Relaxed surfaces of GaN (P63mc)

Miller indices refer to the conventional cell with roughly a = 3.2 Å, c = 5.2 Å. A slab's termination, or an adsorbate's site, needn't be the most stable one. Unless it was free, the lattice is the bulk crystal's, which may come from another functional.

A (10-10) slab (8 Ga and 8 N atoms), relaxed in r2SCAN:
16
Lattice="3.1831 0 0 0 5.1833 0 0 0 23.1289" pbc="T T F"
N 1.592 1.936 6.998
Ga 1.592 0.144 7.244
Ga 0 2.559 7.789
N 0 4.507 7.872
N 0 1.944 9.726
Ga 0 0.003 9.776
Ga 1.592 2.57 10.619
N 1.592 4.527 10.646
N 1.592 1.935 12.483
Ga 1.592 5.162 12.51
Ga 0 2.595 13.353
N 0 4.536 13.403
N 0 1.915 15.257
Ga 0 5.151 15.34
Ga 1.592 2.735 15.885
N 1.592 4.528 16.131

A (10-10) slab with H added as an adsorbate (16 Ga, 1 H and 16 N atoms, net moment 1 μB), relaxed in r2SCAN with the first 16 atoms held:
33
Lattice="3.1831 5.1833 0 -3.1831 5.1833 0 0 0 23.1289" pbc="T T F"
N -1.592 7.12 5.748
N 1.592 7.12 5.748
Ga -1.592 5.327 5.994
Ga 1.592 5.327 5.994
Ga 0 2.559 6.539
Ga 0 7.742 6.539
N 0 4.507 6.622
N 0 9.69 6.622
Ga 0 0.003 8.526
N 0 1.944 8.476
Ga 0 5.187 8.526
N 0 7.127 8.476
N -1.592 4.527 9.396
N 1.592 4.527 9.396
Ga -1.592 7.753 9.369
Ga 1.592 7.753 9.369
Ga 1.591 5.185 11.244
N -1.592 7.111 11.225
N 1.591 7.137 11.237
Ga -1.592 5.156 11.252
Ga 0.022 2.586 12.13
Ga -0.022 7.769 12.13
N 0.013 4.535 12.152
N -0.014 9.718 12.152
N 0.018 1.927 13.999
Ga -3.15 5.17 14.023
Ga -0.033 5.17 14.023
N -0.017 7.11 13.999
Ga -1.592 2.724 14.596
N -1.592 4.522 14.861
N 1.592 4.519 14.867
Ga -1.591 7.716 15.049
H 1.592 4.846 15.832

A (10-10) slab (16 Ga and 16 N atoms), relaxed in r2SCAN with the first 16 atoms held:
32
Lattice="3.1831 5.1833 0 -3.1831 5.1833 0 0 0 23.1289" pbc="T T F"
N -1.592 7.12 5.748
N 1.592 7.12 5.748
Ga -1.592 5.327 5.994
Ga 1.592 5.327 5.994
Ga 0 2.559 6.539
Ga 0 7.742 6.539
N 0 4.507 6.622
N 0 9.69 6.622
Ga 0 0.003 8.526
N 0 1.944 8.476
Ga 0 5.187 8.526
N 0 7.127 8.476
N -1.592 4.527 9.396
N 1.592 4.527 9.396
Ga -1.592 7.753 9.369
Ga 1.592 7.753 9.369
N -1.592 7.117 11.233
N 1.591 7.117 11.233
Ga -1.592 5.159 11.26
Ga 1.591 5.16 11.26
Ga 0 2.592 12.104
Ga 0 7.775 12.104
N 0 4.533 12.153
N 0 9.717 12.153
N -0.001 1.912 14.006
N 0.001 7.096 14.006
Ga 0 5.148 14.09
Ga 0 10.332 14.09
Ga -1.592 2.734 14.634
Ga 1.592 2.733 14.633
N -1.592 4.527 14.882
N 1.592 4.525 14.881
